Relaxed structures: P21/m HfTe3(10-1) on P6322 SrTa4O11(11-20)

3 cells of HfTe3(10-1) on 1 of SrTa4O11(11-20), with [101] along [1-100]; the film is strained by +4.7% and −1.9% in the plane and +0.1% along its normal. The learned potential PET-MAD placed the film on the substrate, for up to three pairs of terminations. DFT then relaxed up to 6 Å on each side of the interface, with the rest of the substrate held and the rest of the film rigid, and the same atoms of each slab alone.

The interface (18 Hf, 132 O, 12 Sr, 48 Ta and 54 Te atoms), relaxed in r2SCAN+rVV10:
264
Lattice="10.8139 0 0 0 12.3488 0 0 0 50.4" pbc="T T F"
O 2.027 4.92 7.616
O 8.726 7.573 7.757
O 2.824 1.149 8.291
O 7.804 11.055 8.444
O 8.758 4.186 8.602
O 1.897 8.197 8.631
O 5.336 0.016 8.849
Ta 8.777 6.13 8.779
Ta 1.933 6.273 8.769
O 10.757 6.165 9.099
O 7.703 1.8 9.241
Sr 1.657 3.026 9.247
O 2.98 10.535 9.273
Ta 7.127 0.039 9.433
O 10.366 1.725 9.417
Ta 3.536 12.286 9.419
O 6.928 6.249 9.514
O 0.31 10.618 9.511
O 3.678 6.192 9.635
Sr 8.954 9.312 9.732
Ta 10.776 0.024 10.107
Ta 8.826 3.129 10.223
Ta 1.789 9.228 10.269
O 1.791 0.531 10.498
O 1.668 5.397 10.538
O 8.952 11.899 10.51
O 8.983 6.776 10.625
O 10.285 4.208 10.911
O 0.352 8.092 10.923
O 7.614 4.272 11.213
O 4.032 0.087 11.338
Ta 10.751 6.115 11.348
O 2.991 8.122 11.285
O 6.68 12.233 11.323
Ta 7.098 6.241 11.4
Ta 3.31 6.106 11.533
O 8.722 1.858 11.842
O 5.274 6.197 11.781
O 7.268 8.12 11.918
O 1.965 10.519 11.861
O 3.469 4.24 11.979
O 10.788 0.05 12.077
Ta 2.017 0.029 12.492
Ta 8.765 12.345 12.5
O 2.342 1.903 12.641
O 8.445 10.449 12.585
O 1.397 6.251 12.743
Ta 5.38 12.346 12.797
O 9.633 6.028 12.897
O 5.089 1.909 13.012
O 5.715 10.437 13.035
Ta 3.591 3.102 13.537
Sr 7.243 3.15 13.506
O 7.191 5.783 13.491
Sr 3.549 9.224 13.496
Ta 7.212 9.231 13.527
O 7.196 0.487 13.599
O 3.616 6.606 13.552
O 3.591 11.854 13.604
O 5.07 4.266 14.189
O 5.744 8.082 14.189
O 1.333 0 14.341
O 9.481 0 14.341
O 2.337 4.266 14.532
Ta 5.407 6.174 14.458
O 8.477 8.082 14.532
Ta 1.935 6.174 14.688
Ta 8.879 6.174 14.688
O 3.406 1.908 15.149
O 8.813 4.266 15.115
O 0 6.174 15.11
O 2 8.082 15.115
O 7.407 10.441 15.149
O 5.407 0 15.154
Ta 3.472 0 15.576
Ta 7.342 0 15.576
O 7.744 1.908 15.732
O 3.07 10.441 15.732
Ta 0 0 15.806
O 4.074 6.174 15.923
O 6.74 6.174 15.923
O 10.477 1.908 16.076
O 0.337 10.441 16.076
O 1.802 0.427 16.693
Sr 1.802 3.087 16.693
Ta 9.012 3.087 16.693
O 1.802 5.747 16.693
O 9.012 6.602 16.693
Ta 1.802 9.262 16.693
Sr 9.012 9.262 16.693
O 9.012 11.921 16.693
O 10.477 4.266 17.31
O 0.337 8.082 17.31
O 4.074 0 17.463
O 6.74 0 17.463
Ta 0 6.174 17.58
O 7.744 4.266 17.653
O 3.07 8.082 17.653
Ta 3.472 6.174 17.81
Ta 7.342 6.174 17.81
O 3.406 4.266 18.237
O 5.407 6.174 18.232
O 7.407 8.082 18.237
O 0 0 18.275
O 8.813 1.908 18.271
O 2 10.441 18.271
Ta 1.935 0 18.697
Ta 8.879 0 18.697
Ta 5.407 0 18.927
O 2.337 1.908 18.854
O 8.477 10.441 18.854
O 1.333 6.174 19.045
O 9.481 6.174 19.045
O 5.07 1.908 19.197
O 5.744 10.441 19.197
O 7.209 0.427 19.815
Ta 3.605 3.087 19.815
Sr 7.209 3.087 19.815
O 7.209 5.747 19.815
O 3.605 6.602 19.815
Sr 3.605 9.262 19.815
Ta 7.209 9.262 19.815
O 3.605 11.921 19.815
O 5.07 4.266 20.432
O 5.744 8.082 20.432
O 1.333 0 20.584
O 9.481 0 20.584
Ta 5.407 6.174 20.702
O 2.337 4.266 20.775
O 8.477 8.082 20.775
Ta 1.935 6.174 20.932
Ta 8.879 6.174 20.932
O 0.008 6.173 21.24
O 8.837 4.234 21.333
O 5.397 0.002 21.366
O 3.391 1.932 21.399
O 2.01 8.108 21.371
O 7.421 10.427 21.392
Ta 3.439 0.022 21.78
Ta 7.333 12.335 21.808
O 7.753 1.885 21.962
O 3.071 10.464 22.004
Ta 10.793 12.342 22.1
O 6.772 6.133 22.172
O 4.07 6.223 22.205
O 10.495 1.928 22.298
O 0.34 10.427 22.282
O 1.793 0.437 22.938
Sr 1.778 3.128 22.906
Ta 9.058 3.092 22.869
O 1.81 5.746 22.905
O 9.034 6.617 22.877
Sr 9.069 9.248 22.873
Ta 1.777 9.268 22.902
O 8.983 11.887 22.972
O 4.085 0.125 23.647
O 10.446 4.276 23.636
O 0.364 8.095 23.593
O 6.717 12.228 23.683
O 7.683 4.19 23.843
O 3.146 8.2 23.918
Ta 7.512 6.049 24.052
Ta 0.014 6.195 24.083
Ta 3.339 6.327 24.088
O 7.275 8.169 24.291
O 8.702 1.898 24.44
O 10.791 12.329 24.418
O 3.417 4.29 24.509
O 5.419 6.164 24.51
O 1.97 10.417 24.566
Ta 8.761 0.082 24.998
Ta 1.928 12.302 24.953
Ta 5.328 0.004 25.131
O 2.36 1.909 25.103
O 1.505 6.208 25.199
O 9.312 6.335 25.165
O 5.624 10.284 25.358
O 8.532 10.4 25.4
O 5.045 1.94 25.54
Ta 7.077 9.236 25.744
Ta 3.604 3.116 25.9
O 7.173 5.516 26.002
O 7.021 0.321 26.072
Sr 7.26 3.017 26.092
O 3.763 6.837 26.096
O 3.714 11.866 26.06
Sr 3.417 9.32 26.205
Ta 5.468 6.123 26.52
O 9.519 0.658 26.65
O 1.241 0.032 26.711
O 4.869 4.303 26.829
O 6.229 7.941 26.877
Hf 0.049 0.791 28.052
Te 1.791 3.222 28.065
Te 8.99 3.21 28.873
Te 9.35 7.109 29.024
Te 2.315 6.971 29.096
Te 9.266 10.949 29.14
Te 2.167 11.166 29.189
Te 6.275 0.999 29.325
Te 6.351 5.37 29.393
Te 6.354 9.432 29.449
Hf 0.225 4.986 29.942
Hf 0.367 9.043 30.211
Te 0.671 2.049 31.061
Hf 7.085 3.107 31.261
Hf 7.226 7.236 31.388
Hf 7.226 11.322 31.378
Te 5.065 1.006 31.787
Te 1.609 6.77 31.769
Te 5.061 5.141 31.886
Te 1.838 10.764 31.903
Te 5.17 9.22 31.966
Te 9.071 5.087 32.202
Te 9.069 1.155 32.291
Te 9.127 9.241 32.313
Te 7.046 3.121 34.461
Te 7.046 7.237 34.461
Te 7.046 11.353 34.461
Te 3.877 1.08 34.749
Te 0.23 3.142 34.708
Te 3.877 5.196 34.749
Te 0.23 7.258 34.708
Te 3.877 9.312 34.749
Te 0.23 11.374 34.708
Hf 8.998 1.06 35.332
Hf 8.998 5.177 35.332
Hf 8.998 9.293 35.332
Hf 4.824 3.122 36.687
Hf 4.824 7.239 36.687
Hf 4.824 11.355 36.687
Te 2.78 1.038 37.309
Te 9.941 3.098 37.266
Te 2.78 5.155 37.309
Te 9.941 7.214 37.266
Te 2.78 9.271 37.309
Te 9.941 11.331 37.266
Te 6.776 1.063 37.558
Te 6.776 5.18 37.558
Te 6.776 9.296 37.558
Te 4.707 3.115 39.715
Te 4.707 7.232 39.715
Te 4.707 11.348 39.715
Te 1.327 1.06 40.111
Te 1.327 5.176 40.111
Te 1.327 9.292 40.111
Te 8.694 3.117 40.165
Te 8.694 7.233 40.165
Te 8.694 11.349 40.165
Hf 6.62 1.057 40.681
Hf 6.62 5.173 40.681
Hf 6.62 9.29 40.681
Hf 2.63 3.116 41.806
Hf 2.63 7.232 41.806
Hf 2.63 11.348 41.806
Te 7.481 3.107 42.642
Te 7.481 7.223 42.642
Te 7.481 11.339 42.642
Te 4.447 1.063 42.811
Te 4.447 5.179 42.811
Te 4.447 9.295 42.811
Te 0.73 1.06 42.853
Te 0.73 5.176 42.853
Te 0.73 9.293 42.853

The slab of P6322 SrTa4O11(11-20) alone (132 O, 12 Sr and 48 Ta atoms), relaxed in r2SCAN+rVV10:
192
Lattice="10.8139 0 0 0 12.3488 0 0 0 33.6" pbc="T T F"
O 2.027 4.92 7.075
O 8.726 7.573 7.216
O 2.824 1.149 7.75
O 7.804 11.055 7.903
O 8.758 4.186 8.061
O 1.897 8.197 8.091
Ta 8.777 6.13 8.238
Ta 1.933 6.273 8.228
O 5.336 0.016 8.308
O 10.757 6.165 8.558
O 7.703 1.8 8.7
Sr 1.657 3.026 8.707
O 2.98 10.535 8.733
Ta 7.127 0.039 8.893
O 10.366 1.725 8.876
Ta 3.536 12.286 8.878
O 6.928 6.249 8.974
O 0.31 10.618 8.971
O 3.678 6.192 9.094
Sr 8.954 9.312 9.192
Ta 10.776 0.024 9.567
Ta 8.826 3.129 9.683
Ta 1.789 9.228 9.728
O 1.791 0.531 9.957
O 1.668 5.397 9.998
O 8.952 11.899 9.97
O 8.983 6.776 10.085
O 10.285 4.208 10.37
O 0.352 8.092 10.383
O 7.614 4.272 10.672
O 2.991 8.122 10.744
O 4.032 0.087 10.797
Ta 10.751 6.115 10.808
O 6.68 12.233 10.783
Ta 7.098 6.241 10.859
Ta 3.31 6.106 10.992
O 5.274 6.197 11.241
O 8.722 1.858 11.302
O 1.965 10.519 11.32
O 3.469 4.24 11.438
O 7.268 8.12 11.378
O 10.788 0.05 11.536
Ta 2.017 0.029 11.951
O 8.445 10.449 12.044
Ta 8.765 12.345 11.959
O 2.342 1.903 12.101
O 1.397 6.251 12.203
Ta 5.38 12.346 12.257
O 9.633 6.028 12.357
O 5.089 1.909 12.472
O 5.715 10.437 12.494
Ta 3.591 3.102 12.997
Sr 7.243 3.15 12.966
O 7.191 5.783 12.951
O 3.616 6.606 13.012
Sr 3.549 9.224 12.956
Ta 7.212 9.231 12.987
O 7.196 0.487 13.059
O 3.591 11.854 13.063
O 5.07 4.266 13.648
O 5.744 8.082 13.648
O 1.333 0 13.8
O 9.481 0 13.8
Ta 5.407 6.174 13.918
O 2.337 4.266 13.991
O 8.477 8.082 13.991
Ta 1.935 6.174 14.148
Ta 8.879 6.174 14.148
O 5.407 0 14.613
O 3.406 1.908 14.609
O 8.813 4.266 14.575
O 0 6.174 14.57
O 2 8.082 14.575
O 7.407 10.441 14.609
Ta 3.472 0 15.035
Ta 7.342 0 15.035
O 7.744 1.908 15.192
O 3.07 10.441 15.192
Ta 0 0 15.265
O 4.074 6.174 15.383
O 6.74 6.174 15.383
O 10.477 1.908 15.535
O 0.337 10.441 15.535
O 1.802 0.427 16.152
Sr 1.802 3.087 16.152
Ta 9.012 3.087 16.152
O 1.802 5.747 16.152
O 9.012 6.602 16.152
Ta 1.802 9.262 16.152
Sr 9.012 9.262 16.152
O 9.012 11.921 16.152
O 10.477 4.266 16.77
O 0.337 8.082 16.77
O 4.074 0 16.922
O 6.74 0 16.922
Ta 0 6.174 17.04
O 7.744 4.266 17.113
O 3.07 8.082 17.113
Ta 3.472 6.174 17.27
Ta 7.342 6.174 17.27
O 0 0 17.735
O 8.813 1.908 17.73
O 3.406 4.266 17.696
O 5.407 6.174 17.692
O 7.407 8.082 17.696
O 2 10.441 17.73
Ta 1.935 0 18.157
Ta 8.879 0 18.157
O 2.337 1.908 18.314
O 8.477 10.441 18.314
Ta 5.407 0 18.387
O 1.333 6.174 18.505
O 9.481 6.174 18.505
O 5.07 1.908 18.657
O 5.744 10.441 18.657
O 7.209 0.427 19.274
Ta 3.605 3.087 19.274
Sr 7.209 3.087 19.274
O 7.209 5.747 19.274
O 3.605 6.602 19.274
Sr 3.605 9.262 19.274
Ta 7.209 9.262 19.274
O 3.605 11.921 19.274
O 5.07 4.266 19.892
O 5.744 8.082 19.892
O 1.333 0 20.044
O 9.481 0 20.044
O 2.337 4.266 20.235
Ta 5.407 6.174 20.161
O 8.477 8.082 20.235
Ta 1.935 6.174 20.392
Ta 8.879 6.174 20.392
O 5.406 0 20.743
O -0.001 6.174 20.729
O 3.317 1.939 20.82
O 7.496 10.41 20.82
O 8.796 4.244 20.851
O 2.016 8.105 20.85
Ta 3.43 0.056 21.274
Ta 7.379 12.293 21.275
Ta 10.812 0 21.519
O 7.703 1.871 21.494
O 3.108 10.477 21.493
O 10.479 1.937 21.727
O 6.753 6.129 21.677
O 4.054 6.219 21.676
O 0.332 10.412 21.727
Sr 1.751 3.065 22.348
Sr 9.06 9.284 22.35
Ta 9.036 3.034 22.362
O 1.795 5.725 22.359
O 9.014 6.622 22.359
Ta 1.775 9.314 22.362
O 1.713 0.409 22.493
O 9.098 11.94 22.493
O 4.212 0.521 22.964
O 6.6 11.826 22.966
O 10.445 4.26 23.079
O 0.365 8.088 23.077
O 7.686 4.17 23.385
O 3.124 8.178 23.385
Ta 7.528 6.022 23.535
Ta 10.812 6.174 23.5
Ta 3.281 6.326 23.535
O 3.446 4.198 23.884
O 7.361 8.15 23.882
O 8.806 1.885 23.972
O 5.404 6.173 24.008
O 2.005 10.463 23.971
Ta 5.404 -0.001 24.374
O 10.811 12.347 24.546
O 1.498 6.126 24.641
O 9.312 6.224 24.641
O 5.22 2.103 24.816
O 5.587 10.245 24.817
Ta 8.943 0.206 24.95
Ta 1.865 12.141 24.951
O 2.38 1.887 25.304
Ta 3.788 3.112 25.301
Ta 7.02 9.235 25.299
O 8.427 10.46 25.303
O 6.935 0.421 25.412
O 3.873 11.928 25.412
O 7.109 5.47 25.567
O 3.7 6.878 25.568
Sr 7.521 2.976 25.655
Sr 3.287 9.372 25.656
Ta 5.404 6.173 25.944
O 9.182 1.069 26.467
O 4.651 4.405 26.51
O 6.158 7.942 26.509
O 1.628 11.275 26.468

The strained slab of P21/m HfTe3(10-1) alone (18 Hf and 54 Te atoms), relaxed in r2SCAN+rVV10:
72
Lattice="10.8139 0 0 0 12.3488 0 0 0 26.88" pbc="T T F"
Te 2.24 3.228 6.58
Te 9.324 3.227 6.572
Te 2.24 7.344 6.58
Te 9.324 7.343 6.572
Te 2.24 11.46 6.579
Te 9.324 11.459 6.572
Te 6.297 1.17 6.786
Te 6.297 5.287 6.786
Te 6.297 9.403 6.786
Hf 0.289 1.168 7.598
Hf 0.289 5.284 7.598
Hf 0.289 9.401 7.598
Hf 7.166 3.228 8.754
Hf 7.166 7.344 8.754
Hf 7.166 11.46 8.754
Te 5.091 1.169 9.252
Te 1.626 3.226 9.272
Te 5.091 5.285 9.252
Te 1.627 7.342 9.272
Te 5.091 9.402 9.252
Te 1.626 11.459 9.272
Te 9.049 1.17 9.718
Te 9.05 5.286 9.717
Te 9.049 9.403 9.717
Te 6.963 3.227 11.903
Te 6.963 7.343 11.903
Te 6.963 11.459 11.903
Te 3.794 1.186 12.191
Te 0.147 3.248 12.15
Te 3.794 5.302 12.191
Te 0.147 7.364 12.15
Te 3.794 9.418 12.191
Te 0.147 11.48 12.15
Hf 8.915 1.166 12.774
Hf 8.915 5.283 12.774
Hf 8.915 9.399 12.774
Hf 4.741 3.228 14.129
Hf 4.741 7.345 14.129
Hf 4.741 11.461 14.129
Te 9.858 3.204 14.708
Te 9.858 7.32 14.708
Te 9.858 11.436 14.708
Te 2.697 1.144 14.751
Te 2.697 5.261 14.751
Te 2.697 9.377 14.751
Te 6.693 1.169 15
Te 6.693 5.285 15
Te 6.693 9.402 15
Te 4.624 3.221 17.157
Te 4.624 7.338 17.157
Te 4.624 11.454 17.157
Te 1.244 1.166 17.552
Te 8.611 3.223 17.607
Te 1.244 5.282 17.552
Te 8.611 7.339 17.607
Te 1.244 9.398 17.552
Te 8.611 11.455 17.607
Hf 6.537 1.163 18.123
Hf 6.537 5.279 18.123
Hf 6.537 9.396 18.123
Hf 2.547 3.222 19.248
Hf 2.547 7.338 19.248
Hf 2.547 11.454 19.248
Te 7.398 3.213 20.084
Te 7.398 7.329 20.084
Te 7.398 11.445 20.084
Te 0.647 1.166 20.295
Te 4.364 1.169 20.253
Te 0.647 5.282 20.295
Te 4.364 5.285 20.253
Te 0.647 9.398 20.295
Te 4.364 9.401 20.253

The interface (18 Hf, 132 O, 12 Sr, 48 Ta and 54 Te atoms), relaxed in r2SCAN+rVV10:
264
Lattice="10.8139 0 0 0 12.3488 0 0 0 51.2" pbc="T T F"
O 2.027 4.92 6.729
O 8.726 7.573 6.87
O 2.824 1.149 7.404
O 7.804 11.055 7.557
O 8.758 4.186 7.715
O 1.897 8.197 7.744
Ta 8.777 6.13 7.892
Ta 1.933 6.273 7.882
O 5.336 0.016 7.962
O 10.757 6.165 8.212
O 7.703 1.8 8.354
Sr 1.657 3.026 8.36
O 2.98 10.535 8.386
Ta 7.127 0.039 8.546
O 10.366 1.725 8.53
Ta 3.536 12.286 8.532
O 6.928 6.249 8.627
O 0.31 10.618 8.625
O 3.678 6.192 8.748
Sr 8.954 9.312 8.845
Ta 10.776 0.024 9.221
Ta 8.826 3.129 9.337
Ta 1.789 9.228 9.382
O 1.791 0.531 9.611
O 8.952 11.899 9.624
O 1.668 5.397 9.651
O 8.983 6.776 9.738
O 10.285 4.208 10.024
O 0.352 8.092 10.037
O 7.614 4.272 10.326
O 2.991 8.122 10.398
O 6.68 12.233 10.437
O 4.032 0.087 10.451
Ta 10.751 6.115 10.461
Ta 7.098 6.241 10.513
Ta 3.31 6.106 10.646
O 5.274 6.197 10.895
O 8.722 1.858 10.955
O 7.268 8.12 11.032
O 1.965 10.519 10.974
O 3.469 4.24 11.092
O 10.788 0.05 11.19
Ta 2.017 0.029 11.605
Ta 8.765 12.345 11.613
O 8.445 10.449 11.698
O 2.342 1.903 11.755
O 1.397 6.251 11.857
Ta 5.38 12.346 11.911
O 9.633 6.028 12.011
O 5.089 1.909 12.125
O 5.715 10.437 12.148
Sr 7.243 3.15 12.619
O 7.191 5.783 12.605
Sr 3.549 9.224 12.61
Ta 7.212 9.231 12.641
O 7.196 0.487 12.713
Ta 3.591 3.102 12.651
O 3.616 6.606 12.665
O 3.591 11.854 12.717
O 5.07 4.266 13.302
O 5.744 8.082 13.302
O 1.333 0 13.454
O 9.481 0 13.454
O 2.337 4.266 13.645
Ta 5.407 6.174 13.572
O 8.477 8.082 13.645
Ta 1.935 6.174 13.802
Ta 8.879 6.174 13.802
O 8.813 4.266 14.228
O 0 6.174 14.224
O 2 8.082 14.228
O 5.407 0 14.267
O 3.406 1.908 14.263
O 7.407 10.441 14.263
Ta 3.472 0 14.689
Ta 7.342 0 14.689
O 7.744 1.908 14.846
O 3.07 10.441 14.846
Ta 0 0 14.919
O 4.074 6.174 15.037
O 6.74 6.174 15.037
O 10.477 1.908 15.189
O 0.337 10.441 15.189
O 1.802 0.427 15.806
Sr 1.802 3.087 15.806
Ta 9.012 3.087 15.806
O 1.802 5.747 15.806
O 9.012 6.602 15.806
Ta 1.802 9.262 15.806
Sr 9.012 9.262 15.806
O 9.012 11.921 15.806
O 10.477 4.266 16.424
O 0.337 8.082 16.424
O 4.074 0 16.576
O 6.74 0 16.576
Ta 0 6.174 16.693
O 7.744 4.266 16.767
O 3.07 8.082 16.767
Ta 3.472 6.174 16.924
Ta 7.342 6.174 16.924
O 5.407 6.174 17.346
O 0 0 17.389
O 8.813 1.908 17.384
O 3.406 4.266 17.35
O 7.407 8.082 17.35
O 2 10.441 17.384
Ta 1.935 0 17.811
Ta 8.879 0 17.811
Ta 5.407 0 18.041
O 2.337 1.908 17.967
O 8.477 10.441 17.967
O 1.333 6.174 18.158
O 9.481 6.174 18.158
O 5.07 1.908 18.311
O 5.744 10.441 18.311
O 7.209 0.427 18.928
Ta 3.605 3.087 18.928
Sr 7.209 3.087 18.928
O 7.209 5.747 18.928
O 3.605 6.602 18.928
Sr 3.605 9.262 18.928
Ta 7.209 9.262 18.928
O 3.605 11.921 18.928
O 5.07 4.266 19.545
O 5.744 8.082 19.545
O 1.333 0 19.698
O 9.481 0 19.698
Ta 5.407 6.174 19.815
O 2.337 4.266 19.889
O 8.477 8.082 19.889
Ta 1.935 6.174 20.045
Ta 8.879 6.174 20.045
O 5.391 0.025 20.445
O 3.407 1.944 20.514
O 8.83 4.257 20.47
O 0.02 6.163 20.508
O 2.026 8.084 20.463
O 7.411 10.426 20.5
Ta 3.461 0.03 20.9
Ta 7.343 12.331 20.912
O 7.737 1.891 21.085
O 3.083 10.469 21.086
Ta 10.808 12.346 21.215
O 6.824 6.139 21.28
O 4.138 6.203 21.336
O 10.519 1.934 21.376
O 0.338 10.436 21.389
O 1.822 0.473 22.042
Ta 9.065 3.035 21.997
O 1.884 5.701 22.029
O 9.022 6.707 21.979
Ta 1.791 9.283 22.006
Sr 9.01 9.302 22.032
Sr 1.844 3.103 22.097
O 8.984 11.928 22.067
O 10.492 4.244 22.636
O 0.35 8.123 22.618
O 6.578 12.156 22.699
O 4.028 0.15 22.821
Ta 0.001 6.185 22.886
O 7.716 4.164 22.987
O 3.13 8.163 22.971
Ta 7.573 6.019 23.188
Ta 3.423 6.31 23.188
O 0.05 0 23.498
O 8.798 1.894 23.599
O 5.492 6.058 23.602
O 2.043 10.422 23.616
O 7.341 8.085 23.657
O 3.343 4.369 23.904
Ta 2.141 12.307 24.025
Ta 8.978 0.043 24.157
O 9.433 6.172 24.178
O 1.414 6.276 24.249
O 8.376 10.517 24.252
Ta 5.485 12.304 24.262
O 2.354 1.953 24.36
O 5.02 1.976 24.733
O 5.783 10.355 24.798
O 7.1 0.485 25.127
O 3.875 6.962 25.082
Ta 7.243 9.187 25.105
Sr 7.213 3.029 25.243
Ta 3.612 3.065 25.242
O 7.252 5.563 25.158
O 3.792 11.898 25.15
Sr 3.433 9.416 25.403
Ta 5.531 6.169 25.589
O 1.397 12.118 25.767
O 9.664 0.053 25.871
Te 10.296 3.412 25.941
Te 10.057 8.703 25.891
O 4.912 4.435 26.127
O 6.213 7.924 26.204
Te 1.624 6.16 26.476
Hf 0.27 12.332 27.279
Te 2.612 2.205 27.843
Te 9.042 10.174 28.042
Te 9.317 2.155 28.231
Hf 0.556 4.278 28.337
Hf 0.37 7.954 28.363
Te 2.135 10.247 28.514
Te 9.105 6.056 28.597
Te 2.686 6.225 29.104
Te 0.192 12.332 31.055
Te 0.264 4.043 31.223
Te 4.051 12.303 31.233
Te 4.128 3.941 31.331
Te 7.877 6.092 31.324
Te 0.196 8.167 31.255
Te 7.903 1.981 31.41
Te 4.167 8.253 31.354
Te 7.909 10.227 31.41
Hf 2.082 10.262 31.991
Hf 2.079 1.962 32.122
Hf 2.162 6.123 32.107
Hf 8.851 4.049 33.336
Hf 8.851 8.165 33.336
Hf 8.851 12.281 33.336
Te 3.155 4.073 33.915
Te 3.155 8.19 33.915
Te 3.155 12.306 33.915
Te 6.808 2.017 33.959
Te 6.808 6.133 33.959
Te 6.808 10.249 33.959
Te 10.804 1.992 34.208
Te 10.804 6.108 34.208
Te 10.804 10.224 34.208
Te 8.72 4.051 36.505
Te 8.72 8.167 36.505
Te 8.72 12.283 36.505
Te 5.551 1.975 36.794
Te 1.904 4.029 36.753
Te 5.551 6.091 36.794
Te 1.904 8.146 36.753
Te 5.551 10.208 36.794
Te 1.904 12.262 36.753
Hf 10.672 1.994 37.377
Hf 10.672 6.111 37.377
Hf 10.672 10.227 37.377
Hf 6.537 4.042 38.691
Hf 6.537 8.159 38.691
Hf 6.537 12.275 38.691
Te 0.808 4.058 39.312
Te 0.808 8.174 39.312
Te 0.808 12.29 39.312
Te 4.521 1.987 39.365
Te 4.521 6.103 39.365
Te 4.521 10.219 39.365
Te 8.529 1.987 39.484
Te 8.529 6.103 39.484
Te 8.529 10.219 39.484
Te 6.391 4.046 41.727
Te 6.391 8.162 41.727
Te 6.391 12.279 41.727
Te 10.487 4.051 42.311
Te 10.487 8.167 42.311
Te 10.487 12.283 42.311
Hf 8.345 1.991 42.424
Hf 8.345 6.108 42.424
Hf 8.345 10.224 42.424
Te 8.785 4.048 44.546
Te 8.785 8.164 44.546
Te 8.785 12.28 44.546

The strained slab of P21/m HfTe3(10-1) alone (18 Hf and 54 Te atoms), relaxed in r2SCAN+rVV10:
72
Lattice="10.8139 0 0 0 12.3488 0 0 0 32" pbc="T T F"
Te 10.81 1.987 6.78
Te 10.811 6.103 6.78
Te 10.811 10.219 6.78
Hf 0.485 4.046 8.909
Hf 0.485 8.163 8.909
Hf 0.485 12.279 8.909
Te 9.147 1.993 8.999
Te 9.147 6.109 8.998
Te 9.147 10.226 8.997
Te 2.439 1.991 9.576
Te 2.439 6.107 9.576
Te 2.439 10.223 9.576
Te 0.278 4.048 11.848
Te 0.278 8.165 11.848
Te 0.278 12.281 11.848
Te 4.258 4.045 11.984
Te 4.258 8.161 11.984
Te 4.258 12.277 11.984
Te 8.001 1.972 12.057
Te 8.001 6.088 12.057
Te 8.001 10.204 12.057
Hf 2.242 1.993 12.649
Hf 2.242 6.11 12.649
Hf 2.242 10.226 12.649
Hf 8.937 4.038 13.98
Hf 8.937 8.155 13.98
Hf 8.937 12.271 13.98
Te 6.893 2.006 14.603
Te 3.241 4.063 14.559
Te 6.893 6.122 14.603
Te 3.241 8.179 14.559
Te 6.893 10.239 14.603
Te 3.241 12.295 14.559
Te 0.075 1.981 14.852
Te 0.075 6.097 14.852
Te 0.075 10.214 14.852
Te 8.806 4.04 17.15
Te 8.806 8.156 17.15
Te 8.806 12.273 17.15
Te 5.636 1.964 17.438
Te 1.99 4.019 17.397
Te 5.636 6.081 17.438
Te 1.99 8.135 17.397
Te 5.636 10.197 17.438
Te 1.99 12.251 17.397
Hf 10.758 1.984 18.021
Hf 10.758 6.1 18.021
Hf 10.758 10.216 18.021
Hf 6.623 4.032 19.335
Hf 6.623 8.148 19.335
Hf 6.623 12.264 19.335
Te 4.606 1.976 20.009
Te 0.894 4.047 19.957
Te 4.606 6.092 20.009
Te 0.894 8.163 19.957
Te 4.606 10.208 20.009
Te 0.894 12.28 19.957
Te 8.615 1.976 20.128
Te 8.615 6.092 20.128
Te 8.615 10.208 20.128
Te 6.476 4.035 22.371
Te 6.476 8.152 22.371
Te 6.476 12.268 22.371
Te 10.572 4.04 22.956
Te 10.572 8.156 22.956
Te 10.572 12.273 22.956
Hf 8.431 1.981 23.068
Hf 8.431 6.097 23.068
Hf 8.431 10.213 23.068
Te 8.87 4.037 25.19
Te 8.87 8.153 25.19
Te 8.87 12.27 25.19
